Ni4In3Sn2Sb (P3m1)

This crystal was derived from Au4In3Sn2Sb (P3m1; itself a constructed crystal) by replacing Au by Pd, then replacing Pd by Ni.

Method
We optimised the atoms and lattice with plane-wave r2SCAN in VASP, keeping the symmetry. For comparison we relaxed it with the machine-learned potential PET-OMat-S.

Computing times, on virtual CPUs of a shared Intel Xeon server
Method | k-points | One run
r2SCAN (VASP) | 8×8×2 | not given
r2SCAN (GPAW) | 8×8×2 | 14 min on 8 CPUs
revTPSS (VASP) | 8×8×2 | not given
OFR2 (VASP) | 8×8×2 | not given
PET-OMat-S | n/a | under 1 s on 1 CPU
PBEsol+DMFT (w2dynamics) | 10×10×4 | not given
One run is the wall time to compute the 10-atom cell from scratch, at fixed geometry with those k-points, plus any analysis of its bands, orbitals and charges, which differs between methods. DMFT's k-points and times are for primitive cells, which can have fewer atoms, and one run covers its bands and all the iterations of its loop.

The properties listed below are for a state with no moment on Ni. The density of states is a broadened average over interpolated bands, and can be 20% or more from the value at the Fermi level itself.

Structure
{"space_group": "P3m1 (No. 156)", "abc_angstrom": [4.107, 4.107, 12.77], "angles": [90, 90, 120], "sites": [["In", "1a", 0, 0, 0.4248], ["In", "1a", 0, 0, 0.7901], ["In", "1b", 0.3333, 0.6667, 0.9243], ["Sn", "1b", 0.3333, 0.6667, 0.286], ["Sn", "1c", 0.6667, 0.3333, 0.1037], ["Sb", "1c", 0.6667, 0.3333, 0.6072], ["Ni", "1a", 0, 0, 0.0116], ["Ni", "1a", 0, 0, 0.2056], ["Ni", "1b", 0.3333, 0.6667, 0.5088], ["Ni", "1b", 0.3333, 0.6667, 0.6995]]}

Stability
At 0 K, PET-OMat-S finds no imaginary vibration in a supercell of 40 atoms.

Properties
Property | Method and value
Formation energy (eV/atom) | r2SCAN gives −0.166, PET-OMat-S gives −0.144
Volume per atom (Å³) | r2SCAN gives 18.65, PET-OMat-S gives 19.16
Bulk modulus (GPa) | PET-OMat-S gives 85
Density of states at E_F (states/eV per atom) | r2SCAN gives 0.36

It has no band gap in r2SCAN. Dynamical mean-field theory (PBEsol+DMFT in w2dynamics; U = 8.5 eV and J = 0.93 eV on Ni d; a static U of 2 eV on Sb p) describes the paramagnet at 600 K. Such results depend on U and J, and some true Mott insulators stay metals. The paramagnet is a Fermi liquid. It has a mass enhancement of 1.2 and no large unscreened d moment.